Relaxed surfaces of NbVO5 (P4/n)

Miller indices refer to the conventional cell with roughly a = 6.7 Å, c = 4.1 Å. A slab's termination, or an adsorbate's site, needn't be the most stable one. Unless it was free, the lattice is the bulk crystal's, which may come from another functional.

A (001) slab (6 Nb, 30 O and 6 V atoms), relaxed in r2SCAN:
42
Lattice="6.7069 0 0 0 6.7069 0 0 0 29.0073" pbc="T T F"
O 5.03 5.03 7.239
Nb 5.03 5.03 8.925
O 5.178 0.312 9.274
O 4.882 3.041 9.274
O 0.312 4.882 9.274
O 3.041 5.178 9.274
V 5.03 1.677 10.253
V 1.677 5.03 10.253
O 3.587 1.528 11.191
O 6.474 1.825 11.191
O 1.825 3.587 11.191
O 1.528 6.474 11.191
O 5.03 5.03 11.449
Nb 1.677 1.677 11.691
Nb 5.03 5.03 13.194
O 1.677 1.677 13.437
O 5.198 0.29 13.525
O 4.862 3.064 13.525
O 0.29 4.862 13.525
O 3.064 5.198 13.525
V 5.03 1.677 14.504
V 1.677 5.03 14.504
O 3.643 1.509 15.482
O 6.417 1.845 15.482
O 1.845 3.643 15.482
O 1.509 6.417 15.482
O 5.03 5.03 15.57
Nb 1.677 1.677 15.813
Nb 5.03 5.03 17.316
O 1.677 1.677 17.559
O 5.179 0.233 17.817
O 4.882 3.12 17.817
O 0.233 4.882 17.817
O 3.12 5.179 17.817
V 5.03 1.677 18.754
V 1.677 5.03 18.754
O 3.666 1.529 19.733
O 6.394 1.825 19.733
O 1.825 3.666 19.733
O 1.529 6.394 19.733
Nb 1.677 1.677 20.082
O 1.677 1.677 21.768

A (100) slab (4 Nb, 20 O and 4 V atoms), relaxed in r2SCAN:
28
Lattice="4.099 0 0 0 6.7069 0 0 0 27.6275" pbc="T T F"
O 0.989 5.083 7.305
O 3.189 3.476 8.339
V 4.077 5.011 8.506
O 3.188 6.553 8.52
O 1.093 1.679 8.821
Nb 2.864 1.692 8.972
O 0.894 4.91 10.037
O 3.033 1.834 10.843
Nb 1.193 5.024 11.928
O 0.935 0.295 11.954
O 2.964 5.028 11.994
V 4.079 1.67 12.235
O 0.925 3.08 12.295
O 3.202 1.488 13.643
O 0.897 5.219 13.985
O 3.174 3.627 15.333
V 0.02 5.037 15.392
O 1.135 1.679 15.634
Nb 2.906 1.683 15.699
O 3.164 6.412 15.674
O 1.066 4.873 16.785
O 3.205 1.797 17.591
Nb 1.235 5.015 18.655
O 3.006 5.028 18.806
O 0.911 0.154 19.108
V 0.022 1.696 19.122
O 0.91 3.231 19.289
O 3.11 1.624 20.323

A (001) slab (10 Nb, 50 O and 10 V atoms), relaxed in r2SCAN with the first 26 atoms held:
70
Lattice="6.7069 0 0 0 6.7069 0 0 0 37.2053" pbc="T T F"
O 3.637 1.447 15.459
O 6.424 1.907 15.459
O 1.907 3.637 15.459
O 1.447 6.424 15.459
O 5.03 5.03 15.588
Nb 1.677 1.677 15.753
Nb 5.03 5.03 17.354
O 1.677 1.677 17.518
O 5.26 0.283 17.647
O 4.8 3.07 17.647
O 0.283 4.8 17.647
O 3.07 5.26 17.647
V 5.03 1.677 18.603
V 1.677 5.03 18.603
O 3.637 1.447 19.558
O 6.424 1.907 19.558
O 1.907 3.637 19.558
O 1.447 6.424 19.558
O 5.03 5.03 19.687
Nb 1.677 1.677 19.852
Nb 5.03 5.03 21.453
O 1.677 1.677 21.617
O 5.26 0.283 21.746
O 4.8 3.07 21.746
O 0.283 4.8 21.746
O 3.07 5.26 21.746
O 5.03 5.03 7.26
Nb 5.03 5.03 8.946
O 5.192 0.313 9.287
O 4.868 3.04 9.287
O 0.313 4.868 9.287
O 3.04 5.192 9.287
V 5.03 1.677 10.264
V 1.677 5.03 10.264
O 3.584 1.513 11.195
O 6.476 1.841 11.195
O 1.841 3.584 11.195
O 1.513 6.476 11.195
O 5.03 5.03 11.477
Nb 1.677 1.677 11.692
Nb 5.03 5.03 13.226
O 1.677 1.677 13.44
O 5.249 0.294 13.527
O 4.811 3.06 13.527
O 0.294 4.811 13.527
O 3.06 5.249 13.527
V 5.03 1.677 14.5
V 1.677 5.03 14.5
V 5.03 1.677 22.706
V 1.677 5.03 22.706
O 3.647 1.458 23.679
O 6.413 1.895 23.679
O 1.895 3.647 23.679
O 1.458 6.413 23.679
O 5.03 5.03 23.766
Nb 1.677 1.677 23.98
Nb 5.03 5.03 25.514
O 1.677 1.677 25.729
O 5.194 0.231 26.01
O 4.866 3.123 26.01
O 0.231 4.866 26.01
O 3.123 5.194 26.01
V 5.03 1.677 26.942
V 1.677 5.03 26.942
O 3.667 1.515 27.919
O 6.394 1.839 27.919
O 1.839 3.667 27.919
O 1.515 6.394 27.919
Nb 1.677 1.677 28.26
O 1.677 1.677 29.946
